Relaxed structures from a DFT study of interstitial O at the metastable form of the coincidence interface of Al-terminated θ-CuAl2(001) with N-terminated WC-type TaN(0001)

They can include metastable forms and reference structures, such as a clean host or a free molecule. Learned potentials proposed many of the starting structures, and made any amorphous part.

A slab (Al70Cu35N60OTa45), relaxed in r2SCAN with the first 48 atoms held:
211
Lattice="6.0007 6.0007 0 -12.0015 6.0007 0 0 0 35.68" pbc="T T F"
Ta 0.406 1.334 13.439
Ta 2.379 3.336 13.401
Ta -6.038 5.78 13.444
Ta -8.828 6.54 13.379
Ta -4.007 7.711 13.428
Ta -4.772 10.523 13.443
Ta -2.414 2.139 13.466
Ta -5.202 2.934 13.484
Ta -0.398 4.147 13.478
Ta -3.206 4.921 13.535
Ta 4.409 5.306 13.467
Ta 1.585 6.112 13.48
Ta -1.187 6.921 13.515
Ta -6.847 8.548 13.485
Ta -2.041 9.744 13.464
N 0.813 2.938 14.83
N -1.954 3.702 14.824
N -4.922 4.561 14.791
N -7.68 5.395 14.809
N 0.007 5.747 14.82
N -10.389 6.131 14.807
N -2.795 6.582 14.825
N -5.625 7.399 14.766
N 2.019 7.687 14.844
N -8.499 8.133 14.788
N -3.623 9.255 14.849
N -1.195 0.928 14.883
N 2.797 4.888 14.87
N -6.329 10.164 14.871
N -0.79 8.56 15.039
Al -6.528 4.344 15.823
Al -5.279 8.895 15.844
Al -0.747 2.615 15.869
Al 3.145 6.457 15.865
Al -8.827 6.557 15.943
Al -2.45 8.074 15.897
Al -5.905 11.74 15.856
Al 2.391 3.307 15.981
Cu -4.434 6.116 15.994
Al 0.831 8.003 16.276
Cu -2.296 4.646 16.617
Al 0.194 5.395 16.667
Al -6.345 6.666 17.546
Al -4.558 4.31 17.619
Cu -1.106 0.701 17.705
Cu -2.805 2.608 17.842
Cu -3.472 9.281 17.811
Cu -8.476 8.254 17.87
N -1.285 1.008 6.515
N 0.716 3.008 6.51
N -2.081 3.806 6.535
N -4.876 4.602 6.535
N 2.718 5.011 6.513
N -7.678 5.402 6.508
N -0.08 5.806 6.534
N -10.484 6.207 6.499
N -2.877 6.602 6.536
N -5.68 7.405 6.512
N 1.92 7.806 6.534
N -8.482 8.209 6.498
N -0.876 8.601 6.533
N -3.679 9.405 6.512
N -6.485 10.209 6.506
Ta 0.368 1.355 7.565
Ta -2.43 2.154 7.592
Ta -5.227 2.952 7.6
Ta 2.369 3.357 7.561
Ta -0.429 4.154 7.59
Ta -3.226 4.951 7.605
Ta 4.369 5.357 7.573
Ta -6.029 5.753 7.578
Ta 1.571 6.155 7.591
Ta -8.831 6.555 7.553
Ta -1.226 6.951 7.603
Ta -4.029 7.754 7.579
Ta -6.83 8.556 7.566
Ta -2.028 9.753 7.578
Ta -4.831 10.555 7.564
N -1.212 0.933 9.141
N 0.786 2.936 9.135
N 2.791 4.938 9.14
N -7.603 5.324 9.136
N -10.412 6.129 9.124
N -5.606 7.33 9.14
N -8.407 8.135 9.124
N -3.603 9.326 9.14
N -6.409 10.132 9.134
N -2.01 3.733 9.162
N -4.803 4.528 9.163
N -0.008 5.734 9.162
N -2.801 6.525 9.165
N 1.991 7.733 9.161
N -0.803 8.526 9.162
Ta 0.388 1.331 10.541
Ta 2.391 3.334 10.535
Ta -8.81 6.53 10.525
Ta -6.809 8.534 10.546
Ta -4.809 10.529 10.542
Ta -2.409 2.132 10.571
Ta -5.208 2.931 10.581
Ta -0.41 4.133 10.568
Ta -3.208 4.929 10.589
Ta 4.394 5.333 10.554
Ta -6.007 5.731 10.555
Ta 1.593 6.134 10.57
Ta -1.205 6.93 10.585
Ta -4.005 7.725 10.554
Ta -2.004 9.727 10.557
N -1.21 0.93 11.993
N 0.785 2.931 11.978
N -2.016 3.737 12.025
N -4.814 4.538 12.026
N 2.799 4.939 11.992
N -7.615 5.333 11.98
N -0.01 5.74 12.019
N -10.423 6.135 11.968
N -2.799 6.519 12.026
N -5.626 7.349 11.982
N 1.987 7.739 12.018
N -8.414 8.142 11.964
N -0.809 8.538 12.023
N -3.607 9.33 11.986
N -6.409 10.135 11.997
Cu 1.272 1.345 17.727
Cu 2.117 6.445 18.093
Cu -0.431 3.438 18.176
Cu -6.976 3.912 18.219
Cu -3.832 6.731 18.24
Cu -6.103 9.135 18.188
Al -8.833 5.574 18.508
Al 3.833 4.663 18.883
Al -2.374 4.781 19.228
Al -1.725 7.694 19.201
Al -5.53 11.47 19.301
Al 0.245 5.706 19.545
Al 1.689 3.015 19.612
Al -4.434 2.561 19.739
Al -1.533 1.53 19.813
Al -5.614 5.474 19.813
Al -7.356 7.474 19.895
Al -4.385 8.656 19.922
Cu 2.395 6.372 20.618
Cu -9.636 6.66 20.561
Cu -6.573 3.383 20.682
Cu -0.576 3.617 20.652
Cu -3.52 6.449 20.704
Cu -6.534 9.6 20.671
Al -7.653 5.463 21.845
Al 4.468 5.56 21.828
Al 0.385 1.511 21.879
Al -1.528 5.574 21.94
Al -2.59 8.516 21.947
Al -4.502 10.511 21.917
Al -2.688 2.55 21.959
Al -4.531 4.396 22.011
Al 1.4 4.503 22.005
Al -5.651 7.388 21.959
Al 0.375 7.428 21.989
Al -8.688 8.625 21.967
Cu -6.637 3.48 23.125
Cu -0.612 3.522 23.066
Cu -9.612 6.5 23.114
Cu -3.558 6.489 23.117
Cu -6.58 9.539 23.145
Cu 2.384 6.487 23.157
Al 3.339 4.423 24.077
Al -7.511 7.395 24.084
Al -4.591 8.527 24.132
Al -5.749 11.687 24.102
Al -1.633 1.573 24.17
Al -2.677 4.419 24.242
Al -5.644 5.51 24.237
Al 1.431 2.467 24.339
Al -8.71 4.493 24.331
Al -4.613 2.484 24.356
Al 0.357 5.462 24.386
Al -1.562 7.438 24.389
Cu -0.609 3.424 25.525
Cu -6.639 3.426 25.573
Cu -3.646 6.654 25.576
Al 2.602 6.399 25.893
Al -6.608 9.832 25.934
Cu -5.979 7.272 26.168
Cu -2.898 2.848 26.334
Cu 0.29 7.198 26.318
Cu -0.845 0.84 26.392
Cu 2.911 4.057 26.441
Al -10.42 5.857 26.446
Al -4.721 4.643 26.569
Al -1.759 5.328 26.59
Al -8.435 7.747 26.554
Al -3.933 9.166 26.564
Cu 1.153 2.344 26.814
Al -7.636 5.227 26.765
Cu 0.668 4.851 27.101
Cu -1.933 7.868 27.141
Al -3.91 6.803 28.16
Al 0.081 8.827 28.338
Al 4.21 5.154 28.379
Al -1.91 1.945 28.544
Al -6.554 8.15 28.525
Al 1.433 6.55 28.652
Al 0.516 0.997 28.772
Al 2.582 3.013 28.766
Al -3.327 4.149 28.777
Al -5.034 10.393 28.793
Al -2.459 9.601 28.934
Al -6.085 5.42 29.038
Al -1.081 6.151 28.952
Al -8.766 6.332 28.975
O 3.145 6.483 29.136

A slab (Al70Cu35N60Ta45), relaxed in r2SCAN with the first 48 atoms held:
210
Lattice="6.0007 6.0007 0 -12.0015 6.0007 0 0 0 35.68" pbc="T T F"
Ta 0.406 1.334 13.439
Ta 2.379 3.336 13.401
Ta -6.038 5.78 13.444
Ta -8.828 6.54 13.379
Ta -4.007 7.711 13.428
Ta -4.772 10.523 13.443
Ta -2.414 2.139 13.466
Ta -5.202 2.934 13.484
Ta -0.398 4.147 13.478
Ta -3.206 4.921 13.535
Ta 4.409 5.306 13.467
Ta 1.585 6.112 13.48
Ta -1.187 6.921 13.515
Ta -6.847 8.548 13.485
Ta -2.041 9.744 13.464
N 0.813 2.938 14.83
N -1.954 3.702 14.824
N -4.922 4.561 14.791
N -7.68 5.395 14.809
N 0.007 5.747 14.82
N -10.389 6.131 14.807
N -2.795 6.582 14.825
N -5.625 7.399 14.766
N 2.019 7.687 14.844
N -8.499 8.133 14.788
N -3.623 9.255 14.849
N -1.195 0.928 14.883
N 2.797 4.888 14.87
N -6.329 10.164 14.871
N -0.79 8.56 15.039
Al -6.528 4.344 15.823
Al -5.279 8.895 15.844
Al -0.747 2.615 15.869
Al 3.145 6.457 15.865
Al -8.827 6.557 15.943
Al -2.45 8.074 15.897
Al -5.905 11.74 15.856
Al 2.391 3.307 15.981
Cu -4.434 6.116 15.994
Al 0.831 8.003 16.276
Cu -2.296 4.646 16.617
Al 0.194 5.395 16.667
Al -6.345 6.666 17.546
Al -4.558 4.31 17.619
Cu -1.106 0.701 17.705
Cu -2.805 2.608 17.842
Cu -3.472 9.281 17.811
Cu -8.476 8.254 17.87
N -1.285 1.008 6.515
N 0.716 3.008 6.51
N -2.081 3.806 6.535
N -4.876 4.602 6.535
N 2.718 5.011 6.513
N -7.678 5.402 6.508
N -0.08 5.806 6.534
N -10.484 6.207 6.499
N -2.877 6.602 6.536
N -5.68 7.405 6.512
N 1.92 7.806 6.534
N -8.482 8.209 6.498
N -0.877 8.601 6.533
N -3.679 9.405 6.512
N -6.485 10.209 6.506
Ta 0.368 1.355 7.565
Ta -2.43 2.154 7.592
Ta -5.227 2.952 7.6
Ta 2.369 3.357 7.561
Ta -0.429 4.154 7.59
Ta -3.226 4.952 7.605
Ta 4.369 5.357 7.573
Ta -6.029 5.753 7.578
Ta 1.571 6.155 7.591
Ta -8.831 6.556 7.553
Ta -1.226 6.951 7.603
Ta -4.029 7.754 7.579
Ta -6.83 8.556 7.566
Ta -2.028 9.753 7.578
Ta -4.831 10.555 7.564
N -1.212 0.933 9.141
N 0.786 2.936 9.135
N 2.791 4.938 9.14
N -7.603 5.324 9.136
N -10.412 6.129 9.124
N -5.606 7.33 9.14
N -8.407 8.135 9.124
N -3.603 9.326 9.14
N -6.409 10.132 9.134
N -2.01 3.733 9.162
N -4.803 4.528 9.163
N -0.008 5.734 9.162
N -2.801 6.525 9.165
N 1.991 7.733 9.161
N -0.803 8.526 9.162
Ta 0.388 1.331 10.541
Ta 2.391 3.334 10.535
Ta -8.81 6.53 10.524
Ta -6.809 8.534 10.546
Ta -4.809 10.529 10.542
Ta -2.409 2.132 10.571
Ta -5.208 2.931 10.581
Ta -0.41 4.133 10.568
Ta -3.208 4.929 10.588
Ta 4.394 5.333 10.554
Ta -6.007 5.731 10.555
Ta 1.593 6.134 10.57
Ta -1.205 6.93 10.585
Ta -4.005 7.725 10.554
Ta -2.004 9.727 10.557
N -1.21 0.93 11.993
N 0.785 2.931 11.978
N -2.016 3.737 12.025
N -4.814 4.538 12.026
N 2.799 4.939 11.992
N -7.615 5.333 11.98
N -0.011 5.74 12.019
N -10.423 6.134 11.968
N -2.799 6.519 12.026
N -5.626 7.348 11.982
N 1.987 7.739 12.018
N -8.414 8.142 11.964
N -0.809 8.538 12.023
N -3.607 9.33 11.986
N -6.409 10.135 11.997
Cu 1.272 1.342 17.723
Cu 2.095 6.452 18.074
Cu -0.439 3.445 18.172
Cu -6.97 3.899 18.229
Cu -3.832 6.732 18.245
Cu -6.102 9.134 18.19
Al -8.822 5.574 18.51
Al 3.833 4.666 18.869
Al -2.39 4.778 19.241
Al -1.737 7.698 19.243
Al -5.521 11.466 19.296
Al 0.229 5.707 19.53
Al 1.68 3.012 19.595
Al -4.458 2.586 19.739
Al -1.518 1.547 19.804
Al -5.616 5.467 19.823
Al -7.348 7.472 19.896
Al -4.387 8.647 19.931
Cu -0.582 3.626 20.649
Cu 2.396 6.378 20.552
Cu -9.627 6.668 20.554
Cu -6.592 3.399 20.717
Cu -3.536 6.444 20.727
Cu -6.53 9.602 20.674
Al 4.49 5.588 21.78
Al 0.399 1.525 21.863
Al -2.679 2.576 21.942
Al -7.64 5.465 21.88
Al -1.535 5.567 21.944
Al -4.489 10.519 21.917
Al -4.563 4.388 22.044
Al 1.393 4.514 21.962
Al -5.663 7.393 21.986
Al 0.348 7.431 21.975
Al -2.599 8.51 21.978
Al -8.678 8.638 21.951
Cu 2.378 6.52 23.034
Cu -0.607 3.512 23.065
Cu -9.592 6.518 23.102
Cu -3.566 6.473 23.14
Cu -6.576 9.553 23.145
Cu -6.648 3.464 23.183
Al 3.346 4.543 23.992
Al -4.562 8.535 24.145
Al -5.698 11.715 24.093
Al -1.691 1.528 24.185
Al -2.703 4.367 24.224
Al -7.564 7.434 24.151
Al 1.471 2.512 24.28
Al -5.672 5.504 24.291
Al -4.634 2.38 24.406
Al -8.716 4.511 24.392
Al 0.486 5.395 24.413
Al -1.547 7.371 24.395
Cu -0.602 3.368 25.489
Cu -6.674 3.369 25.643
Cu -3.651 6.593 25.595
Al -6.651 9.828 25.79
Al 2.609 6.354 26.145
Cu -5.978 7.38 26.121
Cu 2.664 3.917 26.161
Cu -0.78 0.569 26.299
Cu -2.865 2.805 26.296
Cu 0.202 7.04 26.29
Al -10.305 5.742 26.514
Al -4.69 4.529 26.574
Al -1.81 5.223 26.616
Al -7.495 5.36 26.729
Al -3.967 9.04 26.656
Cu 1.094 2.156 26.766
Al -8.365 7.864 26.805
Cu 0.579 4.729 27.145
Cu -1.925 7.801 27.206
Al 4.328 4.815 28.193
Al -3.842 6.635 28.177
Al -2.109 1.568 28.429
Al 0.24 8.583 28.351
Al -6.269 8.029 28.574
Al 2.119 3.288 28.709
Al 0.421 0.884 28.759
Al -3.285 3.951 28.777
Al 1.73 6.074 28.828
Al -2.27 9.662 28.85
Al -0.9 6.105 28.883
Al -4.847 10.349 28.925
Al -5.971 5.226 29.043
Al -8.667 6.39 29.051

A slab (Al70Cu35N60OTa45), relaxed in r2SCAN with the first 48 atoms held:
211
Lattice="6.0007 6.0007 0 -12.0015 6.0007 0 0 0 35.68" pbc="T T F"
Ta 0.406 1.334 13.439
Ta 2.379 3.336 13.401
Ta -6.038 5.78 13.444
Ta -8.828 6.54 13.379
Ta -4.007 7.711 13.428
Ta -4.772 10.523 13.443
Ta -2.414 2.139 13.466
Ta -5.202 2.934 13.484
Ta -0.398 4.147 13.478
Ta -3.206 4.921 13.535
Ta 4.409 5.306 13.467
Ta 1.585 6.112 13.48
Ta -1.187 6.921 13.515
Ta -6.847 8.548 13.485
Ta -2.041 9.744 13.464
N 0.813 2.938 14.83
N -1.954 3.702 14.824
N -4.922 4.561 14.791
N -7.68 5.395 14.809
N 0.007 5.747 14.82
N -10.389 6.131 14.807
N -2.795 6.582 14.825
N -5.625 7.399 14.766
N 2.019 7.687 14.844
N -8.499 8.133 14.788
N -3.623 9.255 14.849
N -1.195 0.928 14.883
N 2.797 4.888 14.87
N -6.329 10.164 14.871
N -0.79 8.56 15.039
Al -6.528 4.344 15.823
Al -5.279 8.895 15.844
Al -0.747 2.615 15.869
Al 3.145 6.457 15.865
Al -8.827 6.557 15.943
Al -2.45 8.074 15.897
Al -5.905 11.74 15.856
Al 2.391 3.307 15.981
Cu -4.434 6.116 15.994
Al 0.831 8.003 16.276
Cu -2.296 4.646 16.617
Al 0.194 5.395 16.667
Al -6.345 6.666 17.546
Al -4.558 4.31 17.619
Cu -1.106 0.701 17.705
Cu -2.805 2.608 17.842
Cu -3.472 9.281 17.811
Cu -8.476 8.254 17.87
N -1.285 1.008 6.515
N 0.716 3.008 6.51
N -2.081 3.806 6.535
N -4.876 4.602 6.535
N 2.718 5.011 6.513
N -7.678 5.402 6.508
N -0.08 5.806 6.534
N -10.485 6.207 6.499
N -2.877 6.602 6.536
N -5.68 7.405 6.513
N 1.92 7.806 6.534
N -8.483 8.209 6.498
N -0.877 8.601 6.533
N -3.679 9.405 6.512
N -6.485 10.209 6.506
Ta 0.368 1.355 7.565
Ta -2.43 2.154 7.592
Ta -5.227 2.952 7.6
Ta 2.369 3.357 7.561
Ta -0.429 4.154 7.59
Ta -3.226 4.952 7.605
Ta 4.369 5.357 7.573
Ta -6.029 5.753 7.578
Ta 1.571 6.155 7.591
Ta -8.831 6.555 7.553
Ta -1.226 6.951 7.603
Ta -4.029 7.754 7.579
Ta -6.83 8.556 7.566
Ta -2.028 9.753 7.578
Ta -4.831 10.555 7.564
N -1.212 0.933 9.141
N 0.786 2.936 9.135
N 2.791 4.938 9.14
N -7.603 5.325 9.136
N -10.412 6.129 9.124
N -5.606 7.33 9.14
N -8.407 8.135 9.125
N -3.603 9.326 9.14
N -6.409 10.132 9.134
N -2.01 3.733 9.162
N -4.803 4.528 9.163
N -0.008 5.734 9.162
N -2.801 6.525 9.165
N 1.991 7.733 9.161
N -0.803 8.526 9.162
Ta 0.387 1.331 10.542
Ta 2.391 3.334 10.535
Ta -8.81 6.53 10.525
Ta -6.809 8.534 10.547
Ta -4.809 10.529 10.542
Ta -2.409 2.132 10.571
Ta -5.208 2.931 10.581
Ta -0.411 4.133 10.568
Ta -3.208 4.929 10.588
Ta 4.394 5.333 10.554
Ta -6.007 5.731 10.555
Ta 1.593 6.134 10.57
Ta -1.205 6.93 10.585
Ta -4.005 7.725 10.554
Ta -2.004 9.727 10.557
N -1.21 0.93 11.994
N 0.785 2.931 11.978
N -2.016 3.737 12.025
N -4.814 4.538 12.026
N 2.799 4.939 11.992
N -7.615 5.332 11.98
N -0.01 5.74 12.019
N -10.423 6.135 11.968
N -2.799 6.519 12.026
N -5.626 7.349 11.982
N 1.987 7.739 12.019
N -8.414 8.142 11.964
N -0.809 8.538 12.023
N -3.607 9.33 11.986
N -6.409 10.135 11.997
Cu 1.278 1.319 17.726
Cu 2.13 6.444 18.1
Cu -0.426 3.43 18.175
Cu -6.98 3.91 18.212
Cu -3.812 6.717 18.236
Cu -6.112 9.149 18.19
Al -8.837 5.573 18.501
Al 3.827 4.658 18.894
Al -2.363 4.777 19.223
Al -1.712 7.684 19.212
Al -5.55 11.484 19.335
Al 0.265 5.677 19.541
Al 1.676 2.995 19.605
Al -1.571 1.528 19.809
Al -4.391 2.568 19.753
Al -5.594 5.463 19.81
Al -7.341 7.474 19.899
Al -4.418 8.592 19.903
Cu -9.63 6.67 20.542
Cu 2.386 6.367 20.64
Cu -6.537 3.368 20.669
Cu -0.576 3.603 20.659
Cu -3.518 6.428 20.721
Cu -6.533 9.586 20.69
Al -7.652 5.45 21.747
Al 0.371 1.511 21.828
Al 4.414 5.511 21.811
Al -4.477 10.499 21.849
Al -1.519 5.561 21.927
Al -2.569 8.515 21.895
Al -2.67 2.539 21.994
Al -4.503 4.397 22.015
Al 1.445 4.472 21.999
Al -5.656 7.37 22.008
Al 0.404 7.411 21.981
Al -8.679 8.587 22.001
Cu -6.583 3.49 23.113
Cu -0.604 3.531 23.096
Cu -3.543 6.5 23.137
Cu -9.637 6.491 23.161
Cu 2.434 6.476 23.194
Cu -6.575 9.488 23.183
Al -5.843 11.689 23.882
Al -8.628 4.448 24.094
Al -7.548 7.395 24.181
Al -4.554 8.511 24.195
Al -1.617 1.649 24.253
Al -4.601 2.536 24.32
Al 1.337 2.458 24.32
Al 3.372 4.358 24.262
Al -2.615 4.509 24.294
Al -5.613 5.544 24.279
Al 0.415 5.456 24.267
Al -1.518 7.443 24.27
Cu -6.711 3.514 25.583
Cu -3.599 6.653 25.619
Cu -0.607 3.558 25.698
Al 2.539 6.43 25.845
Al -6.238 9.861 25.912
Al -10.156 5.858 25.957
Cu -0.66 0.331 26.095
Cu -2.916 2.89 26.156
Cu 1.749 4.024 26.244
Cu -5.91 7.414 26.325
Al -8.549 8.304 26.446
Al -3.23 9.214 26.399
Al -7.569 5.614 26.451
Al -4.814 4.752 26.727
Cu 0.186 5.783 26.691
Cu -1.503 7.511 26.761
Cu 0.942 8.096 26.929
Al -2.176 5.133 27.043
Al 0.787 1.925 27.264
Cu 3.855 4.816 27.353
Al -1.775 1.448 27.973
Al -3.82 7.142 28.183
O -3.66 8.961 28.171
Al -6.592 3.491 28.312
Al -4.756 10.4 28.434
Al -6.883 8.799 28.549
Al -0.239 4.023 28.587
Al 1.956 5.985 28.556
Al -9.109 6.575 28.566
Al -3.628 3.16 28.718
Al -6.312 6.154 28.743
Al 2.442 3.305 28.843
Al -0.557 6.819 28.966
Al -2.628 5.303 29.739

A slab (Al70Cu35N60Ta45), relaxed in r2SCAN with the first 48 atoms held:
210
Lattice="6.0007 6.0007 0 -12.0015 6.0007 0 0 0 35.68" pbc="T T F"
Ta 0.406 1.334 13.439
Ta 2.379 3.336 13.401
Ta -6.038 5.78 13.444
Ta -8.828 6.54 13.379
Ta -4.007 7.711 13.428
Ta -4.772 10.523 13.443
Ta -2.414 2.139 13.466
Ta -5.202 2.934 13.484
Ta -0.398 4.147 13.478
Ta -3.206 4.921 13.535
Ta 4.409 5.306 13.467
Ta 1.585 6.112 13.48
Ta -1.187 6.921 13.515
Ta -6.847 8.548 13.485
Ta -2.041 9.744 13.464
N 0.813 2.938 14.83
N -1.954 3.702 14.824
N -4.922 4.561 14.791
N -7.68 5.395 14.809
N 0.007 5.747 14.82
N -10.389 6.131 14.807
N -2.795 6.582 14.825
N -5.625 7.399 14.766
N 2.019 7.687 14.844
N -8.499 8.133 14.788
N -3.623 9.255 14.849
N -1.195 0.928 14.883
N 2.797 4.888 14.87
N -6.329 10.164 14.871
N -0.79 8.56 15.039
Al -6.528 4.344 15.823
Al -5.279 8.895 15.844
Al -0.747 2.615 15.869
Al 3.145 6.457 15.865
Al -8.827 6.557 15.943
Al -2.45 8.074 15.897
Al -5.905 11.74 15.856
Al 2.391 3.307 15.981
Cu -4.434 6.116 15.994
Al 0.831 8.003 16.276
Cu -2.296 4.646 16.617
Al 0.194 5.395 16.667
Al -6.345 6.666 17.546
Al -4.558 4.31 17.619
Cu -1.106 0.701 17.705
Cu -2.805 2.608 17.842
Cu -3.472 9.281 17.811
Cu -8.476 8.254 17.87
N -1.285 1.008 6.515
N 0.716 3.008 6.51
N -2.081 3.806 6.535
N -4.876 4.602 6.535
N 2.718 5.011 6.513
N -7.678 5.402 6.508
N -0.08 5.806 6.534
N -10.484 6.207 6.499
N -2.877 6.602 6.536
N -5.68 7.405 6.513
N 1.92 7.806 6.534
N -8.482 8.209 6.498
N -0.876 8.601 6.533
N -3.679 9.405 6.512
N -6.485 10.209 6.506
Ta 0.368 1.355 7.565
Ta -2.43 2.154 7.592
Ta -5.227 2.952 7.6
Ta 2.369 3.357 7.561
Ta -0.429 4.154 7.59
Ta -3.226 4.952 7.605
Ta 4.369 5.357 7.573
Ta -6.029 5.753 7.578
Ta 1.571 6.155 7.591
Ta -8.831 6.556 7.553
Ta -1.226 6.951 7.603
Ta -4.029 7.754 7.579
Ta -6.83 8.556 7.566
Ta -2.028 9.753 7.578
Ta -4.831 10.555 7.564
N -1.212 0.933 9.141
N 0.786 2.936 9.135
N 2.791 4.938 9.14
N -7.603 5.325 9.136
N -10.412 6.129 9.124
N -5.606 7.33 9.14
N -8.407 8.135 9.125
N -3.603 9.326 9.14
N -6.409 10.132 9.134
N -2.01 3.734 9.162
N -4.803 4.528 9.163
N -0.008 5.734 9.162
N -2.801 6.525 9.165
N 1.991 7.733 9.161
N -0.803 8.527 9.162
Ta 0.387 1.331 10.542
Ta 2.391 3.334 10.535
Ta -8.81 6.53 10.525
Ta -6.809 8.534 10.547
Ta -4.809 10.529 10.542
Ta -2.409 2.132 10.571
Ta -5.208 2.931 10.581
Ta -0.411 4.133 10.568
Ta -3.208 4.929 10.588
Ta 4.394 5.333 10.554
Ta -6.007 5.731 10.555
Ta 1.593 6.134 10.57
Ta -1.205 6.93 10.585
Ta -4.005 7.725 10.554
Ta -2.004 9.727 10.557
N -1.21 0.93 11.994
N 0.785 2.931 11.978
N -2.016 3.737 12.025
N -4.814 4.538 12.026
N 2.799 4.939 11.992
N -7.615 5.332 11.98
N -0.01 5.74 12.019
N -10.423 6.134 11.968
N -2.799 6.519 12.026
N -5.626 7.349 11.982
N 1.987 7.739 12.019
N -8.414 8.142 11.964
N -0.809 8.538 12.023
N -3.607 9.33 11.986
N -6.409 10.135 11.997
Cu 1.273 1.324 17.713
Cu 2.126 6.449 18.097
Cu -0.432 3.434 18.173
Cu -6.98 3.917 18.225
Cu -3.81 6.721 18.238
Cu -6.101 9.141 18.195
Al -8.846 5.576 18.497
Al 3.827 4.659 18.884
Al -2.367 4.781 19.232
Al -1.709 7.689 19.21
Al -5.557 11.502 19.349
Al 0.263 5.688 19.539
Al 1.679 3.006 19.583
Al -1.569 1.548 19.802
Al -4.395 2.6 19.766
Al -5.586 5.461 19.817
Al -7.333 7.467 19.896
Al -4.397 8.601 19.913
Cu -9.619 6.677 20.543
Cu 2.385 6.402 20.631
Cu -6.547 3.374 20.696
Cu -0.571 3.615 20.658
Cu -3.515 6.437 20.733
Cu -6.523 9.586 20.681
Al 0.38 1.537 21.794
Al -7.641 5.456 21.78
Al 4.408 5.519 21.761
Al -4.455 10.499 21.847
Al -1.51 5.574 21.933
Al -2.563 8.507 21.934
Al -2.661 2.56 22.006
Al -4.515 4.406 22.032
Al 1.446 4.505 21.973
Al -5.648 7.37 22.002
Al 0.404 7.421 21.995
Al -8.673 8.615 21.976
Cu -6.595 3.484 23.147
Cu -0.6 3.534 23.103
Cu -9.627 6.512 23.131
Cu -3.529 6.501 23.152
Cu 2.458 6.513 23.188
Cu -6.569 9.51 23.159
Al -5.87 11.75 23.807
Al -8.619 4.432 24.154
Al 3.348 4.404 24.228
Al 0.421 5.482 24.221
Al -7.554 7.437 24.187
Al -4.517 8.521 24.161
Al -1.619 1.693 24.338
Al 1.349 2.539 24.314
Al -4.617 2.567 24.323
Al -2.615 4.516 24.286
Al -5.63 5.561 24.296
Al -1.498 7.424 24.427
Cu -6.716 3.552 25.609
Cu -3.636 6.622 25.596
Cu -0.617 3.62 25.727
Al -9.982 6.142 25.698
Al -6.285 9.865 25.723
Al 2.501 6.515 25.831
Cu -0.446 0.314 26.09
Cu -2.99 2.961 26.163
Cu 1.747 4.176 26.275
Cu -5.854 7.5 26.361
Al -8.51 8.445 26.448
Al -7.546 5.685 26.465
Cu 0.076 5.969 26.577
Al -3.582 9.322 26.57
Al -4.847 4.767 26.798
Al -2.194 5.17 27.046
Cu -1.76 7.716 26.955
Cu 0.85 8.205 27.058
Al 0.876 2.016 27.268
Cu 3.968 4.92 27.363
Al -1.703 1.549 27.83
Al -5.198 11.134 28.051
Al -3.879 7.033 28.165
Al -6.807 3.598 28.318
Al -6.651 8.893 28.436
Al -0.145 4.143 28.489
Al 1.973 6.111 28.482
Al -9.043 6.732 28.566
Al -3.586 3.126 28.771
Al 2.54 3.433 28.845
Al -6.363 6.21 28.807
Al -0.567 6.872 28.969
Al -2.553 5.284 29.766
